Relaxed structures: Mo(110) on Ta2O5(110) (B-type pentoxide structure)

The metal film is strained to fit the substrate, and the learned potential PET-MAD placed it. DFT then relaxed the substrate's upper half and the film's two nearest planes, with the rest of the film rigid.

The interface (40 Mo, 40 O and 16 Ta atoms), relaxed in r2SCAN+rVV10:
96
Lattice="5.5122 0 0 2.3752 13.3045 0 0 0 27.7262" pbc="T T F"
O 5.238 4.627 5.5
O 3.67 11.279 5.5
O 0.276 0.993 5.628
O 4.22 7.646 5.628
Ta 5.726 2.833 6.097
Ta 4.157 9.485 6.097
O 2.724 0.577 6.55
O 6.668 7.229 6.55
O 1.899 3.075 6.663
Ta 5.02 6.116 6.748
O 5.842 9.727 6.663
Ta 3.451 12.768 6.748
O 4.558 2.713 7.479
O 2.99 9.365 7.479
O 3.505 5.5 7.644
O 7.449 12.152 7.644
Ta 2.895 1.831 7.968
Ta 6.838 8.483 7.968
O 6.208 5.204 8.106
O 4.64 11.856 8.106
O 1.092 0.965 8.439
O 5.036 7.617 8.439
O 3.882 0.627 9.082
O 2.314 7.279 9.082
O 2.566 3.295 9.241
Ta 2.202 5.169 9.203
O 6.509 9.947 9.241
Ta 6.146 11.821 9.203
Ta 5.67 1.119 10.201
O 5.367 2.962 10.239
Ta 4.046 7.816 10.179
O 3.722 9.64 10.239
O 3.966 5.622 10.297
O 2.434 12.284 10.256
O 1.24 5.267 10.943
O 5.214 11.998 10.954
O 1.718 1.139 11.229
O 5.599 7.806 11.253
Ta 4.811 4.336 11.521
Ta 3.34 11.109 11.543
O 4.494 0.787 11.743
O 2.825 7.494 11.709
O 3.228 3.536 11.992
O 7.207 10.512 12.243
Ta 1.262 6.694 12.34
Ta 2.885 0.181 12.461
O 4.273 9.891 12.791
O 5.093 5.682 12.866
O 3.641 12.413 12.943
O 5.751 3.156 12.99
Ta 5.992 9.655 13.407
Ta 1.982 3.544 13.454
O 2.191 5.501 13.714
O 2.549 1.589 13.809
O 6.455 7.83 13.961
O 5.987 12.589 14.175
Mo 1.917 0.092 15.425
Mo 3.988 5.402 15.501
Mo 5.679 2.747 15.639
Mo 2.355 8.184 15.639
Mo 3.316 10.617 15.582
Mo 6.073 10.897 15.623
Mo 4.876 0.107 15.652
Mo 3.059 2.638 15.677
Mo 1.229 5.289 15.708
Mo 5.029 7.966 15.679
Mo 1.113 1.44 17.745
Mo 2.135 4.068 17.748
Mo 4.86 4.062 17.707
Mo 3.183 6.718 17.702
Mo 5.904 6.725 17.731
Mo 4.223 9.422 17.715
Mo 6.976 9.371 17.742
Mo 2.517 12.052 17.689
Mo 3.876 1.342 17.75
Mo 5.204 12.099 17.768
Mo 1.992 0.074 19.92
Mo 4.748 0.074 19.92
Mo 3.018 2.735 19.92
Mo 5.774 2.735 19.92
Mo 1.288 5.396 19.92
Mo 4.044 5.396 19.92
Mo 2.314 8.057 19.92
Mo 5.07 8.057 19.92
Mo 3.34 10.718 19.92
Mo 6.097 10.718 19.92
Mo 1.127 1.405 22.143
Mo 3.883 1.405 22.143
Mo 2.153 4.066 22.143
Mo 4.909 4.066 22.143
Mo 3.179 6.726 22.143
Mo 5.935 6.726 22.143
Mo 4.205 9.387 22.143
Mo 6.961 9.387 22.143
Mo 2.475 12.048 22.143
Mo 5.232 12.048 22.143

The substrate's slab alone (40 O and 16 Ta atoms), relaxed in r2SCAN+rVV10:
56
Lattice="5.5122 0 0 2.3752 13.3045 0 0 0 27.7262" pbc="T T F"
O 5.238 4.627 5.5
O 3.67 11.279 5.5
O 0.276 0.993 5.628
O 4.22 7.646 5.628
Ta 5.726 2.833 6.097
Ta 4.157 9.485 6.097
O 2.724 0.577 6.55
O 6.668 7.229 6.55
O 1.899 3.075 6.663
Ta 5.02 6.116 6.748
O 5.842 9.727 6.663
Ta 3.451 12.768 6.748
O 4.558 2.713 7.479
O 2.99 9.365 7.479
O 3.505 5.5 7.644
O 7.449 12.152 7.644
Ta 2.895 1.831 7.968
Ta 6.838 8.483 7.968
O 6.208 5.204 8.106
O 4.64 11.856 8.106
O 1.092 0.965 8.439
O 5.036 7.617 8.439
O 3.882 0.627 9.082
O 2.314 7.279 9.082
O 2.566 3.295 9.241
Ta 2.202 5.169 9.203
O 6.509 9.947 9.241
Ta 6.146 11.821 9.203
Ta 5.658 1.119 10.227
O 5.389 2.958 10.177
O 4.007 5.627 10.222
Ta 4.089 7.771 10.227
O 3.82 9.61 10.177
O 2.439 12.279 10.222
O 1.281 5.306 10.94
O 5.225 11.959 10.94
O 1.683 1.063 11.292
O 5.627 7.715 11.292
Ta 4.984 4.467 11.387
Ta 3.415 11.119 11.387
O 4.392 0.755 11.743
O 2.823 7.407 11.743
O 3.33 3.564 11.882
O 7.274 10.216 11.882
Ta 2.853 0.144 12.632
Ta 1.285 6.796 12.632
O 5.979 3.209 12.716
O 4.411 9.861 12.716
O 5.143 5.695 12.822
O 3.574 12.347 12.822
Ta 2.157 3.432 13.263
Ta 6.101 10.085 13.263
O 2.087 5.272 13.744
O 6.031 11.924 13.744
O 2.643 1.638 13.87
O 6.586 8.29 13.87

The strained film alone (40 Mo atoms), relaxed in r2SCAN+rVV10:
40
Lattice="5.5122 0 0 2.3752 13.3045 0 0 0 27.7262" pbc="T T F"
Mo 0.106 0.392 16.26
Mo 2.862 0.392 16.26
Mo 1.132 3.053 16.26
Mo 3.888 3.053 16.26
Mo 2.158 5.714 16.26
Mo 4.914 5.714 16.26
Mo 3.184 8.374 16.26
Mo 5.94 8.374 16.26
Mo 4.211 11.035 16.26
Mo 6.967 11.035 16.26
Mo 1.998 1.722 18.32
Mo 4.754 1.722 18.32
Mo 3.024 4.383 18.32
Mo 5.78 4.383 18.32
Mo 1.294 7.044 18.32
Mo 4.05 7.044 18.32
Mo 2.321 9.705 18.32
Mo 5.077 9.705 18.32
Mo 3.347 12.366 18.32
Mo 6.103 12.366 18.32
Mo 0.107 0.392 20.513
Mo 2.863 0.392 20.513
Mo 1.133 3.053 20.513
Mo 3.889 3.053 20.513
Mo 2.159 5.714 20.513
Mo 4.915 5.714 20.513
Mo 3.185 8.375 20.513
Mo 5.942 8.375 20.513
Mo 4.212 11.036 20.513
Mo 6.968 11.036 20.513
Mo 1.998 1.723 22.736
Mo 4.754 1.723 22.736
Mo 3.024 4.384 22.736
Mo 5.78 4.384 22.736
Mo 1.294 7.045 22.736
Mo 4.05 7.045 22.736
Mo 2.32 9.706 22.736
Mo 5.077 9.706 22.736
Mo 3.347 12.366 22.736
Mo 6.103 12.366 22.736
